Relaxed crystal structures

W2Re3 (P42/mnm), relaxed in r2SCAN:
{"group": "P4_2/mnm", "cell": {"a": 9.606, "c": 4.992}, "sites": [["W", "4f", 0.3975, 0.3975, 0], ["Re", "8i", 0.0643, 0.7378, 0], ["Re", "8i", 0.1351, 0.4645, 0], ["W", "8j", 0.1843, 0.1843, 0.2504], ["Re", "2a", 0, 0, 0]]}

W6Re8Os (P42/mnm), relaxed in r2SCAN:
{"group": "P4_2/mnm", "cell": {"a": 9.608, "c": 4.972}, "sites": [["W", "4f", 0.3964, 0.3964, 0], ["Re", "8i", 0.0656, 0.737, 0], ["Re", "8i", 0.134, 0.4624, 0], ["W", "8j", 0.1828, 0.1828, 0.2506], ["Os", "2a", 0, 0, 0]]}

Cs2Rb (P42/mnm), relaxed in r2SCAN:
{"group": "P4_2/mnm", "cell": {"a": 18.781, "c": 9.706}, "sites": [["Cs", "4f", 0.3997, 0.3997, 0], ["Rb", "8i", 0.0659, 0.7441, 0], ["Cs", "8i", 0.1312, 0.4641, 0], ["Cs", "8j", 0.1835, 0.1835, 0.25], ["Rb", "2a", 0, 0, 0]]}

K2Na (P42/mnm), relaxed in r2SCAN:
{"group": "P4_2/mnm", "cell": {"a": 15.247, "c": 7.978}, "sites": [["K", "4f", 0.4009, 0.4009, 0], ["Na", "8i", 0.0672, 0.7561, 0], ["K", "8i", 0.1309, 0.4653, 0], ["K", "8j", 0.1838, 0.1838, 0.2487], ["Na", "2a", 0, 0, 0]]}

K2Na13 (P42/mnm), relaxed in r2SCAN:
{"group": "P4_2/mnm", "cell": {"a": 13.434, "c": 7.02}, "sites": [["K", "4f", 0.3934, 0.3934, 0], ["Na", "8i", 0.0604, 0.7334, 0], ["Na", "8i", 0.1246, 0.4698, 0], ["Na", "8j", 0.1871, 0.1871, 0.2496], ["Na", "2a", 0, 0, 0]]}

Na (P42/mnm), relaxed in r2SCAN:
{"group": "P4_2/mnm", "cell": {"a": 12.945, "c": 6.811}, "sites": [["Na", "4f", 0.4002, 0.4002, 0], ["Na", "8i", 0.0656, 0.736, 0], ["Na", "8i", 0.1329, 0.4627, 0], ["Na", "8j", 0.1825, 0.1825, 0.251], ["Na", "2a", 0, 0, 0]]}

Na14Li (P42/mnm), relaxed in r2SCAN:
{"group": "P4_2/mnm", "cell": {"a": 12.804, "c": 6.743}, "sites": [["Na", "4f", 0.4029, 0.4029, 0], ["Na", "8i", 0.0658, 0.7417, 0], ["Na", "8i", 0.1325, 0.4622, 0], ["Na", "8j", 0.1779, 0.1779, 0.2499], ["Li", "2a", 0, 0, 0]]}

Na14Tl (P42/mnm), relaxed in r2SCAN:
{"group": "P4_2/mnm", "cell": {"a": 12.737, "c": 6.581}, "sites": [["Na", "4f", 0.4059, 0.4059, 0], ["Na", "8i", 0.0677, 0.7477, 0], ["Na", "8i", 0.131, 0.4611, 0], ["Na", "8j", 0.171, 0.171, 0.2472], ["Tl", "2a", 0, 0, 0]]}

Na14Hg (P42/mnm), relaxed in r2SCAN:
{"group": "P4_2/mnm", "cell": {"a": 12.602, "c": 6.639}, "sites": [["Na", "4f", 0.4051, 0.4051, 0], ["Na", "8i", 0.0661, 0.7493, 0], ["Na", "8i", 0.1318, 0.461, 0], ["Na", "8j", 0.1715, 0.1715, 0.248], ["Hg", "2a", 0, 0, 0]]}

K2Na12Li (P42/mnm), relaxed in r2SCAN:
{"group": "P4_2/mnm", "cell": {"a": 13.276, "c": 6.976}, "sites": [["K", "4f", 0.3959, 0.3959, 0], ["Na", "8i", 0.0592, 0.7397, 0], ["Na", "8i", 0.1248, 0.4709, 0], ["Na", "8j", 0.1848, 0.1848, 0.248], ["Li", "2a", 0, 0, 0]]}

W2Ir (P42/mnm), relaxed in r2SCAN:
{"group": "P4_2/mnm", "cell": {"a": 9.629, "c": 4.979}, "sites": [["W", "4f", 0.3962, 0.3962, 0], ["Ir", "8i", 0.0673, 0.7351, 0], ["W", "8i", 0.1282, 0.4609, 0], ["W", "8j", 0.1811, 0.1811, 0.2496], ["Ir", "2a", 0, 0, 0]]}

K2Na3 (P42/mnm), relaxed in r2SCAN:
{"group": "P4_2/mnm", "cell": {"a": 14.332, "c": 7.569}, "sites": [["K", "4f", 0.3927, 0.3927, 0], ["Na", "8i", 0.059, 0.7348, 0], ["Na", "8i", 0.1196, 0.4711, 0], ["K", "8j", 0.1875, 0.1875, 0.2504], ["Na", "2a", 0, 0, 0]]}
